Relaxed structures: amorphous SiO2/HfO2 with an oxide layer of 50% Ge and 50% Tb

Each slab has the added oxide between SiO2 below and HfO2 above. Learned potentials melted, quenched and relaxed it. DFT then relaxed only its middle, for up to 12 steps.

A slab (Ge4Hf24O110Si24Tb4), relaxed in r2SCAN:
166
Lattice="10.5 0 0 0 10.5 0 0 0 29" pbc="T T F"
O 7.79 6.24 5.195
O 4.939 6.402 5.247
O 10.41 6.859 5.185
O 6.233 4.165 5.42
O 9.533 4.225 5.525
O 2.525 7.428 5.57
O 0.733 9.463 5.556
O 2.498 0.951 5.735
O 10.414 1.648 5.842
O 7.831 2.153 5.817
Si 6.339 5.727 5.75
Si 9.263 5.832 5.778
Si 0.988 7.881 5.905
O 5.089 1.95 5.979
Si 1.001 0.464 6.183
Si 6.422 2.822 6.288
Si 9.294 2.764 6.251
Si 3.802 6.824 6.362
Si 3.625 1.691 6.647
O 2.949 3.075 7.133
O 4.55 7.909 7.327
O 3.467 5.588 7.395
O 6.349 5.993 7.357
O 9.305 6.053 7.402
O 0.857 7.606 7.508
O 1.061 4.887 7.745
O 0.977 0.293 7.789
O 7.126 8.416 7.832
O 3.947 0.714 7.88
O 9.174 3.035 7.875
O 6.599 3.22 7.875
Si 2.572 4.368 8.008
Si 0.24 6.236 8.138
Si 5.906 7.375 8.062
O 9.079 9.995 8.52
O 6.504 0.295 8.625
Si 7.905 3.385 8.852
Si 7.565 9.588 8.851
Si 4.966 0.438 9.045
Si 0.075 10.416 9.111
O 2.956 4.169 9.579
O 5.597 7.175 9.635
O 7.882 4.819 9.675
O 0.168 6.221 9.72
O 0.538 9.035 9.889
O 4.693 9.583 9.877
O 4.628 1.694 10.004
O 7.747 2.322 10.111
O 0.184 1.052 10.234
O 7.267 9.089 10.384
Si 5.758 8.504 10.527
Si 2.998 4.415 11.196
Si 7.789 5.222 11.293
Si 0.265 5.781 11.261
Si 0.933 8.721 11.412
O 2.554 8.813 11.498
Si 4.489 1.728 11.576
O 1.412 4.671 11.569
Si 7.416 2.397 11.726
O 9.363 5.223 11.785
O 3.997 5.489 11.77
O 6.963 6.474 11.847
O 3.432 2.936 11.971
O 0.502 7.232 11.959
O 5.149 8.519 12.027
O 7.135 3.956 12.078
O 5.968 1.749 12.186
O 3.788 0.463 12.365
Tb 0.087 1.257 12.376
Si 3.736 9.318 12.446
O 8.573 1.735 12.579
O 0.259 9.601 12.58
Tb 5.226 6.52 13.224
O 3.657 8.756 13.916
O 2.064 6.494 13.962
O 1.424 1.09 14.229
Tb 0.354 7.842 14.401
Tb 3.429 2.101 14.486
O 4.525 5.164 14.956
O 2.235 3.621 15.142
O 8.762 7.78 15.065
O 5.021 0.252 15.215
O 5.782 7.849 15.291
O 5.746 2.76 15.355
Hf 2.365 5.507 15.514
O 1.638 9.262 15.515
Si 1.411 0.352 15.701
O 7.204 5.317 15.698
Ge 5.759 4.421 15.933
Hf 4.181 8.853 15.864
O 0.541 6.257 16.127
Ge 5.866 1.246 16.341
Hf 7.471 7.189 16.293
O 2.8 0.973 16.373
O 0.141 0.76 16.622
O 3.312 7.099 16.661
O 7.416 0.723 16.88
O 5.242 4.481 17.654
O 4.695 9.677 17.723
O 5.039 1.854 17.775
O 9.242 4.358 17.798
Hf 0.01 5.831 17.946
O 8.855 7.074 17.884
O 2.121 5.007 17.987
O 5.754 7.227 17.961
O 1.795 9.849 18.142
Hf 4.085 6.148 18.242
O 9.077 9.826 18.233
Ge 0.252 0.487 18.395
Hf 3.4 0.786 18.41
Ge 7.887 0.713 18.591
O 1.514 1.83 18.782
O 9.427 1.634 18.977
O 7.157 2.287 19.205
Hf 5.477 3.362 19.446
O 0.426 7.324 19.419
Hf 2.09 3.629 19.526
Hf 8.791 3.579 19.502
Hf 9.012 8.307 19.533
Hf 5.538 8.668 19.454
O 3.692 7.534 19.61
Hf 1.969 8.618 19.66
O 3.735 2.347 19.758
O 6.988 10.258 19.811
O 0.225 4.53 19.941
O 3.848 4.838 19.941
O 7.135 4.642 20.004
O 7.226 7.733 19.973
O 0.279 9.996 20.048
O 3.671 10.051 20.045
O 1.968 3.623 21.646
O 5.466 3.622 21.646
O 8.967 3.623 21.648
O 1.965 8.873 21.648
O 5.467 8.873 21.65
O 8.967 8.873 21.65
O 1.968 0.898 21.842
O 5.47 0.897 21.842
O 8.967 0.897 21.847
O 1.97 6.148 21.84
O 5.467 6.148 21.843
O 8.968 6.146 21.846
Hf 0.219 5.034 22.131
Hf 3.718 5.034 22.131
Hf 7.216 5.035 22.131
Hf 0.218 10.284 22.134
Hf 3.718 10.285 22.131
Hf 7.217 10.284 22.136
Hf 1.969 2.37 23.23
Hf 5.468 2.369 23.23
Hf 8.968 2.369 23.231
Hf 1.969 7.618 23.23
Hf 5.467 7.619 23.232
Hf 8.969 7.619 23.232
O 0.218 3.66 23.601
O 3.717 3.662 23.603
O 7.214 3.661 23.602
O 0.218 8.909 23.604
O 3.714 8.912 23.602
O 7.217 8.911 23.607
O 0.218 1.221 23.657
O 3.719 1.222 23.656
O 7.217 1.222 23.661
O 0.221 6.469 23.655
O 3.719 6.471 23.659
O 7.216 6.472 23.656

A slab (Ge4Hf24O110Si24Tb4), relaxed in r2SCAN:
166
Lattice="10.5 0 0 0 10.5 0 0 0 29" pbc="T T F"
O 7.074 5.351 5.335
O 8.519 3.264 5.406
O 4.987 6.878 5.495
O 9.658 9.838 5.526
O 0.181 1.954 5.674
O 0.359 4.674 5.686
O 10.15 7.222 5.697
O 5.812 2.971 5.773
O 3.707 4.437 5.809
O 2.232 6.563 5.765
O 7.643 7.976 5.775
Si 7.146 3.866 6.003
Si 6.57 6.749 5.985
Si 9.993 3.36 6.097
Si 3.713 6.039 6.157
Si 9.18 8.419 6.202
Si 0.029 0.477 6.326
Si 0.732 6.16 6.266
O 3.584 1.677 6.418
Si 4.358 3.107 6.507
O 1.559 10.446 6.534
Si 2.772 0.63 7.376
O 7.267 3.893 7.628
O 6.54 6.491 7.574
O 9.819 3.483 7.709
O 9.779 0.637 7.77
O 3.912 6.239 7.761
O 9.44 8.628 7.821
O 0.684 6.24 7.896
O 3.672 9.899 7.978
O 4.418 3.445 8.077
O 2.139 1.494 8.604
Si 8.556 4.02 8.583
Si 5.299 6.483 8.585
Si 9.726 9.904 8.847
O 8.817 5.601 8.906
O 5.269 8.01 9.121
Si 10.333 6.137 9.274
Si 4.134 9.132 9.333
Si 4.622 3.91 9.614
O 5.407 5.342 9.698
O 8.396 9.907 9.707
O 0.595 10.154 9.728
O 8.287 3.143 9.896
Si 1.227 1.16 9.951
O 2.936 8.308 10.096
O 3.101 4.15 10.178
O 0.645 5.097 10.236
O 10.244 7.498 10.192
O 4.609 10.273 10.305
O 10.468 2.029 10.533
O 5.394 2.861 10.508
Si 8.959 2.379 11.144
Si 2.003 4.872 11.089
O 2.268 1.38 11.267
Si 8.107 9.928 11.281
O 8.14 1.025 11.616
Si 2.746 7.882 11.637
O 6.712 9.235 11.572
Tb 4.692 1.262 11.659
O 2.574 6.257 11.726
Si 10.365 7.963 11.756
O 1.34 8.531 12.142
O 9.299 9.14 12.062
O 1.639 3.825 12.305
O 5.814 7.046 12.254
O 8.831 3.295 12.46
Si 1.874 2.27 12.637
O 10.163 6.666 12.696
O 3.869 8.43 12.7
Si 5.624 8.726 12.713
O 4.537 4.484 13.081
O 5.305 10.356 13.244
O 0.662 1.531 13.364
O 3.318 2.134 13.468
Ge 5.472 5.895 13.472
O 6.538 8.558 14.133
Ge 4.47 3.239 14.32
Hf 8.131 3.538 14.296
O 6.987 5.317 14.276
Si 10.186 6.34 14.286
O 6.054 2.465 14.389
O 9.861 4.747 14.505
O 8.625 1.425 14.702
Ge 10.375 1.243 14.918
O 8.958 7.191 14.924
O 4.88 6.674 14.963
Tb 6.373 0.144 15.064
O 1.099 6.557 15.088
Hf 7.116 7.253 15.503
Tb 2.999 7.752 15.496
O 0.445 10.176 15.542
O 3.847 3.797 15.817
O 0.665 2.297 16.067
O 4.396 9.547 16.112
O 8.487 3.688 16.3
O 7.351 9.028 16.484
Tb 0.427 4.406 16.558
O 3.114 6.297 17.258
O 9.295 6.122 17.445
O 6.447 6.29 17.36
Hf 0.838 10.332 17.444
O 6.005 0.612 17.592
O 2.827 0.682 17.611
O 9.428 0.885 17.579
O 6.008 3.662 17.618
Hf 4.128 4.528 17.666
O 2.011 8.665 17.651
Ge 4.384 10.174 17.769
Hf 7.871 4.624 17.885
O 2.284 3.691 18.009
Hf 8.068 9.96 18.04
O 9.934 9.003 18.242
O 10 3.838 18.479
O 4.543 8.615 18.733
Hf 2.686 7.292 18.925
Hf 9.511 7.197 19.04
Hf 2.683 2.08 19.107
Hf 6.034 2.161 19.067
Hf 6.082 7.24 19.098
Hf 9.468 2.141 19.157
O 7.671 8.456 19.277
O 0.843 1.055 19.436
O 4.327 3.246 19.351
O 7.733 3.22 19.374
O 4.353 0.716 19.542
O 4.37 6.039 19.506
O 0.891 6.483 19.477
O 7.761 0.758 19.611
O 7.796 5.969 19.617
O 2.573 1.977 21.225
O 6.078 1.974 21.224
O 9.576 1.977 21.228
O 2.573 7.228 21.227
O 6.078 7.225 21.222
O 9.579 7.226 21.222
O 2.576 4.699 21.421
O 6.076 4.697 21.415
O 9.577 4.697 21.424
O 2.575 9.95 21.424
O 6.077 9.946 21.418
O 9.575 9.948 21.419
Hf 0.825 0.564 21.71
Hf 4.327 0.562 21.707
Hf 7.827 0.564 21.709
Hf 0.827 5.814 21.71
Hf 4.327 5.813 21.706
Hf 7.827 5.812 21.704
Hf 2.576 3.226 22.81
Hf 6.076 3.226 22.808
Hf 9.576 3.226 22.814
Hf 2.575 8.476 22.812
Hf 6.077 8.475 22.808
Hf 9.575 8.475 22.808
O 0.826 1.931 23.185
O 4.326 1.93 23.179
O 7.827 1.931 23.184
O 0.827 4.374 23.238
O 4.327 4.372 23.233
O 7.822 4.374 23.235
O 0.824 7.181 23.185
O 4.328 7.179 23.18
O 7.827 7.181 23.178
O 0.823 9.624 23.236
O 4.327 9.621 23.234
O 7.825 9.623 23.235

A slab (Ge4Hf24O110Si24Tb4), relaxed in r2SCAN:
166
Lattice="10.5 0 0 0 10.5 0 0 0 29" pbc="T T F"
O 1.726 0.815 5.141
O 8.563 4.352 5.194
O 4.494 1.259 5.34
O 8.873 7.211 5.274
O 9.904 9.843 5.262
O 7.326 1.817 5.465
O 9.898 2.016 5.499
O 2.766 3.223 5.522
O 5.592 3.574 5.746
Si 0.227 0.651 5.803
Si 2.967 1.622 5.833
O 6.58 5.995 5.803
Si 8.563 2.838 5.88
Si 8.208 5.837 5.85
Si 5.797 2.002 6.008
O 1.761 5.754 6.027
Si 9.53 8.482 6.089
Si 2.728 4.519 6.476
Si 5.654 4.928 6.611
O 0.451 7.987 6.643
O 4.114 5.325 6.737
Si 1.43 6.865 7.178
O 8.553 8.902 7.303
O 0.432 0.506 7.419
O 2.876 1.287 7.427
O 8.64 5.703 7.421
O 8.455 3.114 7.494
O 5.712 1.647 7.578
O 2.737 7.598 7.808
O 2.188 3.916 7.891
O 6.353 4.644 8.058
Si 7.969 4.474 8.268
Si 1.719 0.686 8.402
O 0.811 6.047 8.43
O 6.681 10.021 8.721
Si 8.082 9.222 8.8
Si 6.013 0.973 8.985
O 1.873 9.704 8.997
Si 1.706 4.852 9.097
Si 2.649 8.337 9.273
O 9.139 10.139 9.641
O 1.501 1.581 9.715
O 8.544 4.511 9.746
O 7.792 7.908 9.751
O 4.685 0.753 9.875
O 6.891 2.011 9.863
O 3.017 5.358 9.947
O 4.066 8.784 9.901
O 0.767 4.066 10.11
O 1.932 7.543 10.528
Si 4.168 10.104 10.879
Si 1.544 1.137 11.28
Si 2.691 6.281 11.268
Si 9.266 10.367 11.255
Si 8.617 4.662 11.355
Si 7.947 7.664 11.363
Si 7.157 2.142 11.456
O 2.838 0.221 11.57
O 8.701 6.251 11.648
O 0.286 0.2 11.67
O 8.428 1.166 11.736
Si 0.912 3.988 11.716
O 7.405 3.702 11.839
O 8.769 8.962 11.937
O 1.546 2.542 12.124
O 3.928 6.791 12.14
O 5.062 9.576 12.111
O 9.879 4.061 12.192
O 1.759 5.298 12.201
O 6.619 7.399 12.242
O 5.91 1.604 12.338
Ge 5.068 7.955 12.79
Ge 6.119 1.327 14.059
O 7.475 0.261 14.409
O 6.608 2.98 14.507
O 4.865 8.067 14.485
O 4.812 0.651 14.973
O 9.885 5.084 15.828
O 10.165 0.914 16.063
Tb 8.663 6.677 16.096
Tb 4.535 9.405 16.072
O 4.613 3.422 16.192
Ge 6.386 3.352 16.195
O 9.714 8.889 16.167
Hf 8.205 10.435 16.182
O 2.136 9.135 16.514
Tb 0.003 3.271 16.613
Ge 0.593 9.964 16.565
O 7.066 4.909 16.674
O 6.964 8.865 16.666
O 7.191 1.813 16.794
O 2.217 2.035 16.775
O 2.196 4.632 16.785
Si 3.183 3.348 16.877
O 8.559 6.777 18.252
O 0.772 10.353 18.349
O 8.417 10.471 18.317
O 8.72 3.402 18.39
O 3.417 3.311 18.533
O 0.801 6.885 18.549
O 3.328 6.954 18.502
O 3.285 10.362 18.611
O 5.955 10.394 18.648
O 0.838 3.398 18.666
O 6.091 3.388 18.654
O 6.069 6.868 18.671
Hf 7.325 5.119 18.823
Hf 2.083 5.277 18.816
Hf 7.199 8.624 18.783
Hf 2.144 1.579 18.933
Hf 7.309 1.674 18.913
Hf 2.141 8.583 18.884
Hf 9.925 3.409 20.133
Hf 4.686 6.884 20.138
Hf 9.937 6.873 20.066
O 8.694 8.471 20.144
Tb 9.848 10.369 20.098
Hf 4.736 3.4 20.183
Hf 4.665 10.38 20.176
O 8.711 1.773 20.348
O 3.548 5.131 20.262
O 8.782 5.16 20.282
O 3.549 1.668 20.386
O 3.534 8.612 20.386
O 0.856 1.645 20.524
O 0.837 5.171 20.539
O 0.854 8.571 20.512
O 6.052 1.646 20.593
O 6.082 5.111 20.573
O 6.048 8.656 20.562
O 4.942 3.386 22.26
O 10.193 3.386 22.254
O 4.94 6.889 22.26
O 10.191 6.888 22.255
O 4.939 10.387 22.261
O 10.19 10.386 22.255
O 2.221 3.387 22.454
O 7.47 3.388 22.457
O 2.219 6.887 22.454
O 7.468 6.89 22.458
O 2.218 10.387 22.455
O 7.467 10.388 22.458
Hf 1.107 1.638 22.738
Hf 6.356 1.638 22.746
Hf 1.108 5.135 22.739
Hf 6.358 5.138 22.744
Hf 1.106 8.637 22.739
Hf 6.354 8.639 22.747
Hf 3.693 3.386 23.844
Hf 8.945 3.387 23.842
Hf 3.691 6.886 23.844
Hf 8.944 6.888 23.842
Hf 3.69 10.387 23.845
Hf 8.944 10.387 23.842
O 4.987 1.637 24.217
O 10.239 1.638 24.21
O 4.988 5.136 24.214
O 10.239 5.135 24.209
O 4.987 8.637 24.219
O 10.239 8.638 24.212
O 2.546 1.638 24.267
O 7.798 1.638 24.27
O 2.547 5.137 24.268
O 7.8 5.14 24.27
O 2.546 8.637 24.266
O 7.799 8.639 24.271

A slab (Ge4Hf24O110Si24Tb4), relaxed in r2SCAN:
166
Lattice="10.5 0 0 0 10.5 0 0 0 29" pbc="T T F"
O 9.453 1.031 5.194
O 2.692 1.472 5.206
O 0.976 9.902 5.186
O 3.265 4.152 5.428
O 9.105 8.671 5.392
O 3.424 9.337 5.379
O 4.354 6.725 5.452
O 8.498 3.562 5.575
Si 9.963 10.041 5.705
O 0.69 3.065 5.824
Si 2.359 10.477 5.801
O 5.934 4.643 5.864
O 8.193 6.123 5.919
Si 9.647 2.476 5.989
Si 2.338 2.895 5.956
Si 4.397 5.188 6.067
Si 4.208 8.184 6.199
Si 7.524 4.675 6.304
Si 8.807 7.499 6.526
O 5.645 8.907 6.477
O 9.979 10.101 7.327
O 2.252 0.192 7.433
O 10.143 7.243 7.389
O 2.799 2.696 7.513
O 9.347 2.107 7.552
O 3.961 5.355 7.635
O 3.351 7.867 7.552
O 7.769 8.031 7.632
O 7.481 0.161 7.679
Si 6.704 9.219 7.662
O 7.533 4.379 7.89
Si 9.003 0.622 8.109
Si 2.952 1.328 8.377
Si 3.072 6.487 8.387
O 1.5 6.109 8.521
O 4.458 0.77 8.641
Si 0.5 7.381 8.764
O 5.875 9.059 9.037
O 1.517 8.509 9.368
Si 7.556 4.243 9.513
O 9.194 0.538 9.701
Si 4.965 10.184 9.729
O 2.159 1.513 9.757
O 8.513 3.025 9.912
O 3.51 6.919 9.903
O 9.87 7.389 9.896
O 6.153 3.895 10.282
O 8.135 5.54 10.254
Si 2.683 8.223 10.542
O 6.025 0.596 10.57
O 3.777 9.485 10.553
Si 9.153 1.807 10.704
Si 8.898 6.75 10.965
Si 1.481 1.33 11.227
O 0.082 2.211 11.258
O 7.739 7.871 11.316
O 1.173 10.329 11.59
O 4.023 4.205 11.705
Si 5.584 3.859 11.799
Si 6.601 1.02 11.979
O 8.191 1.398 11.984
O 2.106 7.899 11.992
O 2.407 2.202 12.245
O 9.84 6.416 12.257
O 5.796 2.338 12.518
O 1.576 4.769 12.624
Si 2.79 3.71 12.656
O 6.428 4.896 12.748
Ge 7.29 8.644 12.789
O 6.36 10.194 12.926
Tb 0.631 8.961 13.188
Si 0.206 5.416 13.283
O 9.728 4.22 13.66
O 6.173 7.624 13.732
O 8.732 8.891 13.72
O 0.307 0.634 13.898
O 3.523 3.53 14.094
Ge 6.357 5.897 14.172
Tb 9.499 2.28 14.429
O 0.65 6.398 14.519
O 3.099 0.438 14.851
Tb 5.128 0.92 15.026
O 7.419 1.286 15
O 7.723 6.156 15.213
Ge 1.446 0.656 15.267
O 5.203 5.271 15.297
Si 3.984 4.174 15.505
Tb 7.761 8.49 15.73
O 0.931 9.54 15.827
O 0.961 2.237 15.884
O 2.812 5.16 15.982
O 5.839 9.605 16.148
O 4.606 2.827 16.252
Hf 1.087 5.949 16.495
O 10.008 4.698 16.643
Ge 7.885 1.077 16.695
O 9.024 2.357 16.678
O 9.537 7.496 16.776
O 8.762 10.075 16.916
Hf 8.458 5.78 17.108
O 6.457 1.113 17.698
Hf 0.118 9.217 17.716
O 1.438 7.53 17.788
O 6.867 7.524 17.787
Hf 0.201 2.79 17.871
O 6.854 4.68 17.858
O 1.491 4.367 18
O 0.849 0.747 18.119
Hf 5.416 9.552 18.125
O 4.274 4.409 18.24
O 4.025 0.479 18.402
Hf 5.084 2.541 18.413
O 4.191 7.974 18.357
Hf 5.267 6.136 18.523
O 9.217 3.133 19.123
O 8.813 6.018 19.115
O 9.458 8.906 19.301
Hf 2.308 0.892 19.568
Hf 2.626 4.351 19.637
Hf 2.44 7.565 19.597
Hf 7.796 4.242 19.682
Hf 7.919 7.832 19.654
O 3.626 2.513 19.757
O 6.323 2.845 19.949
O 3.791 6.072 19.929
O 6.419 9.283 19.854
O 1.664 9.459 19.889
O 1.19 2.588 19.955
O 1.282 6.021 20.121
O 6.449 6.086 20.107
O 2.389 0.795 21.717
O 7.639 0.794 21.718
O 2.388 4.288 21.715
O 7.638 4.291 21.72
O 2.387 7.793 21.712
O 7.636 7.792 21.717
O 5.111 0.789 21.906
O 10.361 0.797 21.913
O 5.11 4.286 21.911
O 10.359 4.293 21.911
O 5.109 7.788 21.909
O 10.359 7.793 21.913
Hf 0.978 2.545 22.201
Hf 6.228 2.539 22.2
Hf 0.973 6.042 22.196
Hf 6.224 6.038 22.2
Hf 0.975 9.545 22.199
Hf 6.226 9.54 22.199
Hf 3.643 0.788 23.3
Hf 8.891 0.794 23.304
Hf 3.639 4.286 23.3
Hf 8.891 4.291 23.304
Hf 3.637 7.788 23.298
Hf 8.888 7.791 23.303
O 2.347 2.543 23.676
O 4.789 2.535 23.725
O 7.597 2.542 23.676
O 10.039 2.545 23.729
O 2.343 6.043 23.668
O 4.784 6.037 23.724
O 7.593 6.045 23.675
O 10.035 6.041 23.725
O 2.345 9.54 23.672
O 4.787 9.539 23.722
O 7.594 9.542 23.675
O 10.036 9.544 23.724

A slab (Ge4Hf24O110Si24Tb4), relaxed in r2SCAN:
166
Lattice="10.5 0 0 0 10.5 0 0 0 29" pbc="T T F"
O 9.097 1.572 5.098
O 8.231 4.339 5.187
O 7.171 6.848 5.189
O 8.261 9.441 5.244
O 0.413 10.182 5.488
Si 9.341 0.075 5.75
O 3.192 10.084 5.839
Si 8.939 3.014 5.89
O 5.529 4.785 5.859
Si 7.1 5.345 5.869
Si 7.196 8.347 5.876
O 5.653 8.899 5.894
O 5.599 0.946 6.073
O 2.897 3.779 6.312
O 10.487 3.394 6.401
Si 4.717 10.113 6.459
Si 1.708 10.411 6.471
O 1.726 1.472 6.91
O 7.702 2.66 6.914
Si 4.393 4.19 6.917
Si 1.526 3.075 6.975
Si 6.295 1.896 7.211
O 9.164 0.213 7.367
O 7.541 5.536 7.428
O 7.702 8.119 7.406
O 5.116 2.912 7.613
O 1.435 9.415 7.728
O 4.487 10.1 8.068
O 4.138 5.215 8.15
O 6.744 0.899 8.402
Si 7.386 6.855 8.372
O 1.603 3.578 8.508
Si 8.28 0.438 8.688
O 5.848 6.997 8.871
Si 4.735 5.981 9.406
Si 1.47 9.378 9.372
O 8.329 6.432 9.613
O 8.137 9.563 9.569
O 8.976 1.482 9.744
Si 4.363 10.287 9.696
O 0.676 0.205 9.837
O 0.812 8.033 10.028
O 2.96 9.534 9.96
Si 1.532 3.887 10.061
O 5.529 4.817 10.194
O 0.99 5.381 10.223
O 4.245 1.308 10.342
O 3.702 6.75 10.365
O 5.629 9.575 10.384
Si 10.347 1.344 10.609
O 0.501 2.82 10.672
O 2.978 3.635 10.763
Si 7.149 9.314 10.832
Si 0.743 6.747 11.044
Si 8.189 6.486 11.235
O 7.311 7.823 11.449
Si 3.821 2.418 11.462
O 9.741 6.62 11.736
Si 5.699 4.782 11.776
O 7.289 5.276 11.995
Si 3.557 7.077 12.004
O 7.64 10.304 12.02
O 5.168 3.223 12.144
O 10.408 0.996 12.211
O 1.915 6.817 12.189
O 3.903 8.59 12.381
O 4.783 5.958 12.502
O 2.811 1.745 12.585
Ge 1.13 1.814 13.206
O 5.22 0.452 13.392
O 0.709 3.481 13.545
Ge 6.797 10.169 13.54
O 6.275 8.57 14.006
Hf 4.174 9.192 14.324
O 3.522 7.212 14.423
O 4.649 4.26 14.569
O 7.545 0.814 14.665
O 0.914 0.925 14.72
Tb 5.707 2.295 14.762
Tb 5.54 6.434 14.881
Ge 0.913 3.957 15.247
O 7.387 3.728 15.262
O 2.373 9.448 15.362
O 2.286 5.1 15.541
O 10.292 5.381 15.456
O 9.099 9.043 15.521
O 2.485 2.793 15.557
Tb 1.644 7.26 15.672
O 4.531 0.411 15.846
Tb 9.387 0.669 15.768
Si 3.661 4.167 15.859
O 10.128 2.933 16.143
O 4.971 8.351 16.1
Hf 2.56 0.762 16.194
O 7.876 6.615 16.21
Hf 8.593 4.687 16.358
O 4.53 2.988 16.741
O 4.444 5.57 16.658
Si 8.588 8.046 16.661
O 10.016 7.765 17.491
Hf 5.261 9.62 17.542
O 7.423 8.755 17.631
O 1.247 1.027 17.732
O 2.421 7.281 17.68
O 1.468 3.987 17.898
Ge 3.972 6.59 18.047
O 6.246 0.941 18.069
O 9.022 1.175 18.109
O 6.589 4.255 18.091
Hf 0.005 2.659 18.191
O 3.499 10.4 18.205
O 9.163 4.143 18.329
Hf 5.335 2.716 18.534
O 5.134 7.794 18.614
O 3.892 5.298 19.23
Hf 10.428 7.794 19.449
Hf 7.74 0.509 19.541
Hf 2.239 0.694 19.541
O 3.551 2.484 19.503
O 8.74 6.529 19.496
Hf 2.245 4.377 19.628
Hf 7.141 7.825 19.591
Hf 7.701 4.627 19.656
O 8.847 9.207 19.785
O 0.934 2.451 20.043
O 1.094 9.537 20.01
O 6.263 9.656 20.023
O 6.804 2.545 20.064
O 0.975 6.035 20.068
O 6.358 6.026 20.163
O 2.31 0.78 21.726
O 7.562 0.787 21.733
O 2.312 4.284 21.727
O 7.562 4.277 21.733
O 2.311 7.781 21.731
O 7.561 7.782 21.732
O 5.034 0.783 21.922
O 10.283 0.781 21.921
O 5.034 4.281 21.925
O 10.284 4.283 21.924
O 5.035 7.781 21.926
O 10.283 7.782 21.925
Hf 0.898 2.532 22.208
Hf 6.151 2.532 22.218
Hf 0.899 6.033 22.213
Hf 6.148 6.031 22.215
Hf 0.899 9.532 22.212
Hf 6.149 9.533 22.213
Hf 3.562 0.78 23.311
Hf 8.814 0.781 23.316
Hf 3.562 4.28 23.314
Hf 8.814 4.281 23.317
Hf 3.563 7.78 23.315
Hf 8.813 7.781 23.316
O 2.268 2.533 23.681
O 4.709 2.529 23.74
O 7.519 2.535 23.695
O 9.962 2.53 23.737
O 2.268 6.032 23.688
O 4.71 6.03 23.74
O 7.519 6.033 23.688
O 9.96 6.031 23.739
O 2.268 9.536 23.686
O 4.709 9.531 23.737
O 7.519 9.535 23.686
O 9.96 9.532 23.739
